Relaxed structures from a DFT study of AlF adsorbed on Al/Co-terminated CoAl(110)

They can include metastable forms and reference structures, such as a clean host or a free molecule. Learned potentials proposed many of the starting structures, and made any amorphous part.

A slab (Al33Co32F), relaxed in rev-vdW-DF2 with the first 32 atoms held:
66
Lattice="9.8332 0 0 -3.2777 9.2708 0 0 0 22.5" pbc="T T F"
Al 0 0 6
Co 2.458 0 6
Al 4.917 0 6
Co 7.375 0 6
Co -0.819 2.318 6
Al 1.639 2.318 6
Co 4.097 2.318 6
Al 6.555 2.318 6
Al -1.639 4.635 6
Co 0.819 4.635 6
Al 3.278 4.635 6
Co 5.736 4.635 6
Co -2.458 6.953 6
Al 0 6.953 6
Co 2.458 6.953 6
Al 4.917 6.953 6
Co 0.819 1.159 8.007
Al 3.278 1.159 8.007
Co 5.736 1.159 8.007
Al 8.194 1.159 8.007
Al 0 3.477 8.007
Co 2.458 3.477 8.007
Al 4.917 3.477 8.007
Co 7.375 3.477 8.007
Co -0.819 5.794 8.007
Al 1.639 5.794 8.007
Co 4.097 5.794 8.007
Al 6.555 5.794 8.007
Al -1.639 8.112 8.007
Co 0.819 8.112 8.007
Al 3.278 8.112 8.007
Co 5.736 8.112 8.007
Al 4.918 0.002 10.028
Co 7.368 0 10
Al 9.823 0.007 10.015
Co -0.822 2.325 10
Al 1.639 2.318 10.007
Co 4.1 2.311 10
Al 6.555 2.318 10.024
Co 0.814 4.637 9.999
Al 3.288 4.629 10.015
Co 5.743 4.635 10
Al 8.193 4.633 10.028
Co -2.455 6.949 9.999
Al 0 6.953 10.024
Co 2.455 6.958 9.999
Al 4.916 6.953 10.007
Co -0.814 9.27 9.999
Co 0.815 1.193 11.93
Co 2.463 3.443 11.93
Co 4.13 5.801 11.93
Co 5.702 8.105 11.93
Co 5.737 1.16 11.953
Co 7.374 3.476 11.953
Co -0.804 5.817 11.991
Co 0.803 8.09 11.99
Al 8.198 1.156 12.142
Al 4.913 3.479 12.142
Al 1.698 5.752 12.059
Al -1.699 8.155 12.06
Al 3.279 1.133 12.169
Al -0.001 3.503 12.169
Al 6.58 5.802 12.169
Al 3.253 8.105 12.169
Al 0 6.955 13.881
F 0 6.957 15.54

A slab (Al33Co32F), relaxed in rev-vdW-DF2 with the first 32 atoms held:
66
Lattice="9.8332 0 0 -3.2777 9.2708 0 0 0 22.5" pbc="T T F"
Al 0 0 6
Co 2.458 0 6
Al 4.917 0 6
Co 7.375 0 6
Co -0.819 2.318 6
Al 1.639 2.318 6
Co 4.097 2.318 6
Al 6.555 2.318 6
Al -1.639 4.635 6
Co 0.819 4.635 6
Al 3.278 4.635 6
Co 5.736 4.635 6
Co -2.458 6.953 6
Al 0 6.953 6
Co 2.458 6.953 6
Al 4.917 6.953 6
Co 0.819 1.159 8.007
Al 3.278 1.159 8.007
Co 5.736 1.159 8.007
Al 8.194 1.159 8.007
Al 0 3.477 8.007
Co 2.458 3.477 8.007
Al 4.917 3.477 8.007
Co 7.375 3.477 8.007
Co -0.819 5.794 8.007
Al 1.639 5.794 8.007
Co 4.097 5.794 8.007
Al 6.555 5.794 8.007
Al -1.639 8.112 8.007
Co 0.819 8.112 8.007
Al 3.278 8.112 8.007
Co 5.736 8.112 8.007
Co 2.453 0.001 9.999
Co 7.382 0 10
Co -0.817 2.313 9.999
Al 1.639 2.317 10.025
Co 4.094 2.322 9.999
Al 6.555 2.318 10.007
Co 0.824 4.634 9.999
Al 3.279 4.637 10.028
Co 5.728 4.636 10
Al 8.184 4.642 10.015
Co 2.461 6.946 10
Co -2.461 6.96 10
Al 0 6.953 10.007
Al 4.917 6.953 10.024
Al 1.649 9.264 10.015
Al 6.554 9.269 10.029
Co 5.769 1.165 11.93
Co 7.341 3.469 11.93
Co -0.825 5.828 11.93
Co 0.823 8.078 11.93
Co 0.834 1.18 11.991
Co 2.443 3.455 11.991
Co 4.097 5.795 11.953
Co 5.735 8.111 11.954
Al 3.337 1.117 12.06
Al -0.06 3.519 12.059
Al 6.558 5.791 12.141
Al 3.274 8.114 12.141
Al 8.219 1.166 12.168
Al 4.892 3.469 12.168
Al 1.639 5.769 12.168
Al -1.64 8.138 12.169
Al 1.638 2.316 13.88
F 1.636 2.312 15.538
